Relaxed structures: R3m CsGeI3(11-20) on Ia-3 Lu2O3(110)

3 cells of CsGeI3(11-20) on 2 of Lu2O3(110), with [0001] along [001]; the film is strained by +0.2% and −2.6% in the plane and +1.0% along its normal. The learned potential PET-MAD placed the film on the substrate, for up to three pairs of terminations. DFT then relaxed up to 6 Å on each side of the interface, with the rest of the substrate held and the rest of the film rigid, and the same atoms of each slab alone.

The interface (18 Cs, 18 Ge, 54 I, 80 Lu and 120 O atoms), relaxed in r2SCAN+rVV10:
290
Lattice="5.9118 8.3605 0 -11.8235 8.3605 0 0 0 57.6" pbc="T T F"
O -3.636 7.742 6.9
O 5.231 7.742 6.9
O -6.857 9.109 6.899
O 2.011 9.109 6.899
Lu 1.667 4.94 6.972
O -5.064 4.956 6.977
O -8.02 13.316 6.977
Lu -1.288 13.3 6.972
O -0.438 5.33 7.067
O -3.394 13.69 7.067
O 1.951 2.932 7.241
Lu -1.708 7.018 7.184
Lu -7.609 11.172 7.164
Lu 1.258 11.172 7.164
O -1.005 11.293 7.241
Lu -4.664 15.379 7.184
O -2.59 3.157 7.292
Lu -4.771 9.493 7.344
Lu 4.097 9.493 7.344
O -5.546 11.518 7.292
Lu -4.627 6.384 8.478
Lu 4.241 6.384 8.478
O -9.61 8.266 8.509
O -0.742 8.266 8.509
O -6.918 6.172 8.639
O 1.949 6.173 8.639
Lu -1.437 4.136 8.729
Lu -4.393 12.496 8.729
O -0.464 2.188 8.794
Lu -7.423 8.334 8.812
Lu 1.444 8.334 8.812
O -3.42 10.548 8.794
O -2.495 6.112 8.907
O -5.451 14.472 8.907
Lu -10.188 10.306 9.11
Lu -1.321 10.306 9.11
O -5.255 8.445 9.169
O 3.612 8.445 9.169
O -7.92 10.463 9.154
O 0.948 10.463 9.154
O -2.499 3.146 10.52
O -4.913 5.439 10.492
Lu -1.287 7.152 10.471
O -5.455 11.506 10.52
O -7.869 13.799 10.492
Lu -4.243 15.513 10.471
O -0.446 5.077 10.613
O -3.402 13.438 10.613
Lu -1.303 1.327 10.683
Lu -7.19 5.506 10.704
Lu 1.678 5.506 10.704
Lu -4.259 9.687 10.683
O 1.973 3.367 10.772
O -0.983 11.727 10.772
Lu -4.619 3.291 10.92
O -8.06 7.6 10.855
O 0.807 7.6 10.855
O -11.003 9.106 10.869
O -2.136 9.106 10.869
Lu -7.575 11.652 10.92
O -5.079 8.356 12.194
O 3.788 8.356 12.194
Lu -1.674 4.319 12.274
O -2.252 6.504 12.279
Lu -4.63 12.679 12.274
O -5.208 14.865 12.279
O -8.164 10.13 12.429
O 0.703 10.13 12.429
Lu 1.478 2.09 12.514
Lu -4.434 6.27 12.514
Lu 4.434 6.27 12.514
Lu -1.478 10.451 12.514
O -0.704 2.41 12.598
O -3.659 10.771 12.598
O -6.615 6.037 12.749
O 2.252 6.037 12.749
O -3.788 4.185 12.833
Lu -7.194 8.222 12.754
Lu 1.674 8.222 12.754
O -6.744 12.545 12.833
Lu -1.282 0.906 14.084
Lu -4.238 9.267 14.084
O 2.123 3.41 14.16
O -0.832 4.946 14.168
O -10.852 9.18 14.245
O -1.985 9.18 14.245
O -0.832 11.77 14.16
O -3.788 13.306 14.168
Lu -1.674 7.038 14.324
Lu -7.586 11.219 14.324
Lu 1.282 11.219 14.324
Lu -4.63 15.399 14.324
O -8.419 7.459 14.403
O 0.449 7.459 14.403
O -3.927 7.134 14.48
O 4.941 7.134 14.48
O -6.361 9.409 14.488
O 2.507 9.409 14.488
Lu -7.586 5.364 14.564
Lu 1.282 5.364 14.564
O -3.659 4.094 15.814
O -6.615 12.454 15.814
O -0.971 2.046 15.899
Lu 1.282 2.229 15.894
O -3.927 10.406 15.899
Lu -1.674 10.589 15.894
O -6.361 6.411 16.049
O 2.507 6.411 16.049
Lu -1.478 4.18 16.134
Lu -7.39 8.361 16.134
Lu 1.478 8.361 16.134
Lu -4.434 12.541 16.134
O -8.419 10.31 16.219
O 0.449 10.31 16.219
Lu -4.238 6.132 16.374
O -1.985 6.315 16.369
Lu -7.194 14.492 16.374
O -4.941 14.675 16.369
O 0.704 4.267 16.454
O -2.252 12.627 16.454
Lu -4.238 2.997 17.704
Lu -7.194 11.357 17.704
O -8.419 7.312 17.78
O 0.449 7.312 17.78
O -10.852 9.587 17.788
O -1.985 9.587 17.788
Lu -1.282 1.322 17.944
Lu -7.194 5.503 17.944
Lu 1.674 5.503 17.944
O -6.361 9.262 17.865
O 2.507 9.262 17.865
Lu -4.238 9.683 17.944
O -3.927 7.541 18.023
O 4.941 7.541 18.023
O -2.123 3.414 18.1
O -5.079 4.951 18.108
O -5.079 11.775 18.1
O -8.035 13.311 18.108
Lu -10.542 7.454 18.184
Lu -1.674 7.454 18.184
O 0.831 4.174 19.417
O -2.156 12.543 19.427
Lu -7.574 8.503 19.522
Lu 1.257 8.506 19.501
O -8.156 10.669 19.515
O 0.675 10.683 19.497
Lu 1.474 2.096 19.735
O -2.267 5.946 19.681
Lu -4.434 6.27 19.737
O -5.199 14.32 19.688
Lu 4.433 6.277 19.758
O -6.615 6.596 19.802
O 2.263 6.601 19.811
Lu -1.479 10.433 19.761
O -0.691 1.844 19.975
Lu -1.275 4.028 19.968
O -3.691 10.209 20.01
Lu -4.235 12.402 19.962
O -9.698 8.352 20.098
O -0.865 8.351 20.053
Lu -7.184 5.115 21.314
Lu 1.697 5.121 21.315
O -4.977 4.992 21.425
O -6.72 9.135 21.45
O 2.119 9.165 21.354
O 5.098 7.548 21.462
O -3.861 7.583 21.459
O -7.891 13.374 21.474
O -2.481 3.265 21.642
Lu -1.709 7.005 21.643
Lu -7.588 11.239 21.581
Lu 1.28 11.228 21.573
Lu -4.629 15.433 21.598
O 2 2.959 21.677
O -0.438 5.201 21.71
O -0.979 11.318 21.701
O -5.44 11.642 21.679
O -3.435 13.587 21.757
Lu -1.628 1.192 21.885
Lu -4.589 9.546 21.86
O -0.702 8.345 22.919
O 1.99 6.342 22.996
O -6.881 6.395 22.951
Lu -4.68 6.36 23.057
Lu 4.093 6.516 23.129
O -9.667 8.346 23.096
O -0.351 2.297 23.186
Lu -1.422 4.184 23.216
Lu 1.501 8.424 23.23
O -3.317 10.637 23.224
Lu -4.348 12.448 23.224
O -2.649 5.853 23.254
Lu -7.482 8.395 23.333
Lu -1.187 10.217 23.506
Lu -10.104 10.359 23.492
O -7.975 10.528 23.528
O 0.905 10.505 23.54
O 3.579 8.466 23.569
O -5.524 14.358 23.588
O -5.243 8.444 23.864
Ge -5.022 15.103 25.185
Ge -4.927 8.566 25.648
I 0.532 4.372 25.677
I -4.785 5.668 26.014
I -4.485 12.416 26.21
I 4.189 6.631 26.311
I -1.355 8.755 26.448
Ge 1.001 7.115 26.46
I -7.72 8.414 26.462
Cs -2.203 4.079 28.404
Cs -7.7 11.937 28.411
Cs -1.64 12.903 28.487
I 0.976 6.447 29.011
I -4.86 14.623 29.861
I 0.947 2.076 29.989
I 1.011 10.338 30.023
I -4.689 6.366 30.07
I -4.733 10.361 30.067
Ge -4.94 3.945 32.09
Ge 0.972 3.945 32.09
I -1.79 4.256 32.083
Cs -7.708 8.376 32.084
Cs -1.796 8.376 32.084
Cs 4.116 8.376 32.084
Ge -4.94 12.306 32.09
I -7.702 12.617 32.083
I -1.79 12.617 32.083
I 1.189 2.128 34.155
I -4.728 6.312 34.222
I 1.184 6.312 34.222
I -4.722 10.489 34.155
I 1.189 10.489 34.155
I -4.728 14.673 34.222
Cs -1.796 4.196 36.296
Ge -10.852 8.125 36.303
Ge -4.94 8.125 36.303
Ge 0.972 8.125 36.303
I -7.702 8.437 36.295
I -1.79 8.437 36.295
I 4.122 8.437 36.295
Cs -7.707 12.556 36.296
Cs -1.796 12.556 36.296
I 1.183 2.132 38.434
I -4.722 6.309 38.368
I 1.189 6.309 38.368
I -4.728 10.492 38.434
I 1.183 10.492 38.434
I -4.722 14.669 38.368
Ge -4.94 3.945 40.515
Ge 0.972 3.945 40.515
I -1.79 4.256 40.508
Cs -7.708 8.376 40.508
Cs -1.796 8.376 40.508
Cs 4.116 8.376 40.508
Ge -4.94 12.306 40.515
I -7.702 12.617 40.508
I -1.79 12.617 40.508
I 1.189 2.128 42.58
I -4.728 6.312 42.647
I 1.184 6.312 42.647
I -4.722 10.489 42.58
I 1.189 10.489 42.58
I -4.728 14.673 42.647
Cs -1.796 4.196 44.721
Ge -10.852 8.125 44.727
Ge -4.94 8.125 44.727
Ge 0.972 8.125 44.727
I -7.702 8.437 44.72
I -1.79 8.437 44.72
I 4.122 8.437 44.72
Cs -7.707 12.556 44.721
Cs -1.796 12.556 44.721
I 1.138 2.241 46.791
I -4.803 6.322 46.828
I 1.109 6.322 46.828
I -4.774 10.602 46.791
I 1.138 10.602 46.791
I -4.803 14.682 46.828
Cs -7.783 8.384 48.597
Cs -1.872 8.384 48.597
Cs 4.04 8.384 48.597
I -1.755 4.159 49.118
I -7.667 12.52 49.118
I -1.755 12.52 49.118
Ge -4.916 3.611 49.181
Ge 0.996 3.611 49.181
Ge -4.916 11.971 49.181
I -10.79 9.774 50.779
I -4.879 9.774 50.779
I 1.033 9.774 50.779

The strained slab of R3m CsGeI3(11-20) alone (18 Cs, 18 Ge and 54 I atoms), relaxed in r2SCAN+rVV10:
90
Lattice="5.9118 8.3605 0 -11.8235 8.3605 0 0 0 38.4" pbc="T T F"
I 0.792 5.481 6.847
I -5.125 13.847 6.848
I -5.128 5.478 6.851
Ge -5.155 7.652 8.449
Ge 0.759 7.655 8.446
Ge -5.154 16.018 8.449
I -7.891 8.174 8.532
I -1.978 8.174 8.515
I 3.935 8.184 8.518
Cs -2.114 4.073 8.994
Cs -8.026 12.44 8.998
Cs -2.119 12.434 8.997
I 0.869 2.013 10.777
I -4.996 6.299 10.827
I 0.911 6.299 10.825
I -5.044 10.373 10.777
I 0.867 10.374 10.777
I -5.006 14.66 10.825
Ge -5.178 3.806 12.875
Ge 0.733 3.806 12.875
I -2.028 4.117 12.868
Cs -7.946 8.237 12.868
Cs -2.034 8.237 12.868
Cs 3.878 8.237 12.868
Ge -5.178 12.166 12.875
I -7.94 12.478 12.868
I -2.028 12.478 12.868
I 0.951 1.989 14.94
I -4.96 10.35 14.94
I 0.951 10.35 14.94
I -4.966 6.173 15.007
I 0.945 6.173 15.007
I -4.966 14.533 15.007
Cs -2.034 4.056 17.081
Ge -11.09 7.986 17.087
Ge -5.178 7.986 17.087
Ge 0.733 7.986 17.087
I -7.94 8.297 17.08
I -2.028 8.297 17.08
I 3.883 8.297 17.08
Cs -7.946 12.417 17.081
Cs -2.034 12.417 17.081
I 0.945 1.993 19.219
I -4.96 6.169 19.152
I 0.951 6.169 19.152
I -4.966 10.353 19.219
I 0.945 10.353 19.219
I -4.961 14.53 19.152
Ge -5.178 3.806 21.3
Ge 0.733 3.806 21.3
I -2.028 4.117 21.292
Cs -7.946 8.237 21.293
Cs -2.034 8.237 21.293
Cs 3.878 8.237 21.293
Ge -5.178 12.166 21.3
I -7.94 12.478 21.292
I -2.028 12.478 21.292
I 0.951 1.989 23.365
I -4.966 6.173 23.431
I 0.945 6.173 23.431
I -4.96 10.35 23.365
I 0.951 10.35 23.365
I -4.966 14.533 23.431
Cs -2.034 4.056 25.505
Ge -11.09 7.986 25.512
Ge -5.178 7.986 25.512
Ge 0.733 7.986 25.512
I -7.94 8.297 25.505
I -2.028 8.297 25.505
I 3.883 8.297 25.505
Cs -7.946 12.417 25.505
Cs -2.034 12.417 25.505
I 0.9 2.102 27.575
I -5.041 6.183 27.612
I 0.871 6.183 27.612
I -5.012 10.462 27.575
I 0.9 10.462 27.575
I -5.041 14.543 27.612
Cs -8.021 8.245 29.382
Cs -2.11 8.245 29.382
Cs 3.802 8.245 29.382
I -1.993 4.02 29.903
I -7.905 12.38 29.903
I -1.993 12.38 29.903
Ge 0.758 3.471 29.965
Ge -5.154 11.832 29.965
Ge 0.758 11.832 29.965
I 0.795 1.274 31.564
I -5.117 9.635 31.564
I 0.795 9.635 31.564

The interface (18 Cs, 18 Ge, 54 I, 80 Lu and 120 O atoms), relaxed in r2SCAN+rVV10:
290
Lattice="5.9118 8.3605 0 -11.8235 8.3605 0 0 0 57.6" pbc="T T F"
O 0.826 4.126 6.877
O -2.13 12.486 6.877
O -8.106 10.649 6.96
O 0.762 10.649 6.96
O -2.43 5.718 7.099
O -6.493 6.754 7.118
O 2.374 6.754 7.118
Lu -7.642 8.573 7.107
Lu 1.225 8.573 7.107
O -5.386 14.079 7.099
Lu 1.488 2.146 7.281
Lu -4.407 6.322 7.318
Lu 4.46 6.322 7.318
Lu -1.467 10.507 7.281
O -0.664 1.874 7.468
Lu -1.201 4.028 7.459
O -9.637 8.367 7.5
O -0.769 8.367 7.5
O -3.62 10.235 7.468
Lu -4.157 12.388 7.459
Lu -7.2 5.172 8.549
Lu 1.668 5.172 8.549
O -3.788 7.588 8.83
O 5.08 7.588 8.83
O -4.957 5.049 8.86
Lu -1.661 7.018 8.878
O -6.746 9.131 8.888
O 2.121 9.131 8.888
O -7.913 13.41 8.86
Lu -4.617 15.379 8.878
Lu -7.57 11.251 8.964
Lu 1.298 11.251 8.964
O -2.498 3.281 9.126
O -0.438 5.22 9.115
O -5.454 11.641 9.126
O -3.393 13.58 9.115
Lu -1.642 1.225 9.223
O 1.997 2.998 9.159
Lu -4.598 9.585 9.223
O -0.959 11.359 9.159
O -9.585 8.261 10.479
O -0.718 8.261 10.479
O -6.9 6.208 10.557
O 1.968 6.208 10.557
Lu -4.64 6.411 10.606
Lu 4.228 6.411 10.606
O -0.435 2.232 10.751
Lu -1.466 4.191 10.822
Lu -7.395 8.357 10.838
Lu 1.472 8.357 10.838
O -3.391 10.593 10.751
Lu -4.421 12.552 10.822
O -2.509 6.129 10.898
O -5.465 14.489 10.898
Lu -10.138 10.319 11.05
Lu -1.271 10.319 11.05
O -7.888 10.516 11.057
O 0.979 10.516 11.057
O -5.194 8.432 11.163
O 3.674 8.432 11.163
Lu -10.15 7.177 12.409
Lu -1.282 7.177 12.409
O -2.507 3.132 12.485
O -4.941 5.407 12.493
O -5.463 11.492 12.485
O -7.896 13.767 12.493
Lu -1.282 1.322 12.649
O -0.449 5.082 12.57
Lu -7.194 5.503 12.649
Lu 1.674 5.503 12.649
Lu -4.238 9.683 12.649
O -3.405 13.442 12.57
O 1.985 3.361 12.728
O -0.971 11.721 12.728
O -8.035 7.595 12.805
O 0.832 7.595 12.805
O -10.991 9.131 12.813
O -2.123 9.131 12.813
Lu -4.63 3.274 12.889
Lu -7.586 11.634 12.889
O -5.079 8.356 14.139
O 3.788 8.356 14.139
Lu -1.674 4.319 14.219
O -2.252 6.504 14.224
Lu -4.63 12.679 14.219
O -5.208 14.865 14.224
O -8.164 10.13 14.374
O 0.703 10.13 14.374
Lu 1.478 2.09 14.459
O -0.704 2.41 14.544
Lu -4.434 6.27 14.459
Lu 4.434 6.27 14.459
Lu -1.478 10.451 14.459
O -3.659 10.771 14.544
O -6.615 6.037 14.694
O 2.252 6.037 14.694
Lu -7.194 8.222 14.699
Lu 1.674 8.222 14.699
O -3.788 4.185 14.779
O -6.744 12.545 14.779
Lu -1.282 0.906 16.029
Lu -4.238 9.267 16.029
O 2.123 3.41 16.105
O -0.832 4.946 16.113
O -0.832 11.77 16.105
O -3.788 13.306 16.113
O -10.852 9.18 16.19
O -1.985 9.18 16.19
Lu -1.674 7.038 16.269
O -8.419 7.459 16.348
O 0.449 7.459 16.348
Lu -7.586 11.219 16.269
Lu 1.282 11.219 16.269
Lu -4.63 15.399 16.269
O -3.927 7.134 16.425
O 4.941 7.134 16.425
O -6.361 9.409 16.433
O 2.507 9.409 16.433
Lu -7.586 5.364 16.509
Lu 1.282 5.364 16.509
O -0.971 2.046 17.844
Lu 1.282 2.229 17.839
O -3.659 4.094 17.759
O -3.927 10.406 17.844
Lu -1.674 10.589 17.839
O -6.615 12.454 17.759
O -6.361 6.411 17.994
O 2.507 6.411 17.994
Lu -1.478 4.18 18.079
Lu -7.39 8.361 18.079
Lu 1.478 8.361 18.079
Lu -4.434 12.541 18.079
O -8.419 10.31 18.164
O 0.449 10.31 18.164
Lu -4.238 6.132 18.319
O -1.985 6.315 18.314
Lu -7.194 14.492 18.319
O -4.941 14.675 18.314
O 0.704 4.267 18.399
O -2.252 12.627 18.399
Lu -4.217 3.011 19.639
Lu -7.178 11.367 19.632
O -8.438 7.298 19.699
O 0.435 7.295 19.704
O -10.854 9.59 19.742
O -1.977 9.559 19.722
O -6.353 9.255 19.794
O 2.516 9.261 19.791
Lu -1.284 1.339 19.881
Lu -7.17 5.496 19.871
Lu 1.681 5.487 19.886
O 4.946 7.551 19.949
Lu -4.235 9.682 19.867
O -5.064 4.959 20.042
O -3.917 7.537 19.969
O -8.035 13.31 20.023
O -2.1 3.442 20.096
Lu -1.694 7.438 20.111
O -5.059 11.791 20.063
Lu -4.658 15.821 20.092
O 0.843 4.151 21.439
Lu -7.601 8.458 21.42
Lu 1.285 8.459 21.429
O -8.21 10.643 21.378
O 0.683 10.648 21.396
O -2.079 12.496 21.384
O -5.201 14.316 21.611
Lu 1.464 2.072 21.742
O -2.25 5.949 21.668
O -6.627 6.571 21.746
Lu -1.482 10.414 21.712
Lu -4.462 6.279 21.791
Lu 4.393 6.261 21.753
O 2.233 6.563 21.754
O -0.724 1.845 21.94
O -3.655 10.207 21.896
O -9.715 8.344 22.047
O -0.833 8.336 22.041
Lu -4.235 12.402 22.025
Lu -1.295 4.04 22.115
O -5.001 4.871 23.237
Lu 1.708 4.992 23.215
O -6.745 9.123 23.226
O 2.159 9.129 23.229
O -7.956 13.227 23.201
Lu -1.262 13.332 23.155
O 5.134 7.583 23.317
Lu -7.599 11.194 23.323
Lu -4.653 15.358 23.34
Lu -1.681 7.029 23.39
O -3.71 7.644 23.376
Lu 1.268 11.184 23.351
Lu -4.775 9.485 23.52
O -5.457 11.521 23.495
Lu 4.135 9.442 23.56
O -0.924 11.242 23.634
O -3.294 13.788 23.605
O -2.479 3.125 23.666
O -0.342 5.438 23.678
O -9.765 11.246 23.666
I -0.319 9.047 25.608
I 0.58 1.063 25.764
I 2.882 6.637 26.28
I -5.574 9.665 26.472
Ge 0.269 6.898 27.127
Ge -5.701 15.49 27.249
Cs -2.744 2.609 27.465
Ge -5.613 7.131 27.531
I -2.932 6.616 27.566
I -8.886 6.782 27.557
Cs -2.516 11.191 27.776
Cs -8.739 11.115 27.909
I 0.543 8.424 29.433
I 5.683 8.456 29.577
I -5.624 4.365 29.686
I 0.146 4.399 29.714
I -5.715 12.752 29.699
I -5.835 8.261 29.988
I -2.846 2.218 31.754
Ge 0.304 2.53 31.761
Cs -8.752 6.459 31.755
Cs -2.84 6.459 31.755
Cs 3.072 6.459 31.755
I -8.757 10.579 31.754
I -2.846 10.579 31.754
Ge -5.607 10.89 31.761
Ge 0.304 10.89 31.761
I -5.825 4.346 33.826
I 0.086 4.346 33.826
I -5.825 12.707 33.826
I 0.092 0.163 33.893
I -5.819 8.523 33.893
I 0.092 8.523 33.893
Cs -2.84 2.279 35.967
I -8.757 6.399 35.966
I -2.846 6.399 35.966
I 3.066 6.399 35.966
Ge -5.607 6.71 35.974
Ge 0.304 6.71 35.974
Cs -8.752 10.64 35.967
Cs -2.84 10.64 35.967
Ge -5.607 15.07 35.974
I 0.086 0.166 38.039
I -5.825 8.527 38.039
I 0.086 8.527 38.039
I -5.819 4.343 38.105
I 0.092 4.343 38.105
I -5.819 12.703 38.105
I -2.846 2.218 40.179
Ge 0.304 2.53 40.186
Cs -8.752 6.459 40.179
Cs -2.84 6.459 40.179
Cs 3.072 6.459 40.179
I -8.757 10.579 40.179
I -2.846 10.579 40.179
Ge -5.607 10.89 40.186
Ge 0.304 10.89 40.186
I 0.092 0.163 42.318
I -5.825 4.346 42.251
I 0.086 4.346 42.251
I -5.819 8.523 42.318
I 0.092 8.523 42.318
I -5.825 12.707 42.251
Cs -2.84 2.279 44.392
I -8.757 6.399 44.391
I -2.846 6.399 44.391
I 3.066 6.399 44.391
Ge -5.607 6.71 44.398
Ge 0.304 6.71 44.398
Cs -8.752 10.64 44.392
Cs -2.84 10.64 44.392
Ge -5.607 15.07 44.398
I -5.774 4.234 46.462
I 0.138 4.234 46.462
I -11.657 8.514 46.499
I -5.745 8.514 46.499
I 0.167 8.514 46.499
I -5.774 12.594 46.462
Cs -8.676 6.451 48.268
Cs -2.764 6.451 48.268
Cs 3.148 6.451 48.268
I -2.881 2.315 48.789
I -8.793 10.676 48.789
I -2.881 10.676 48.789
Ge 0.28 2.864 48.852
Ge -5.632 11.225 48.852
Ge 0.28 11.225 48.852
I -5.669 5.061 50.45
I 0.243 5.061 50.45
I -5.669 13.422 50.45
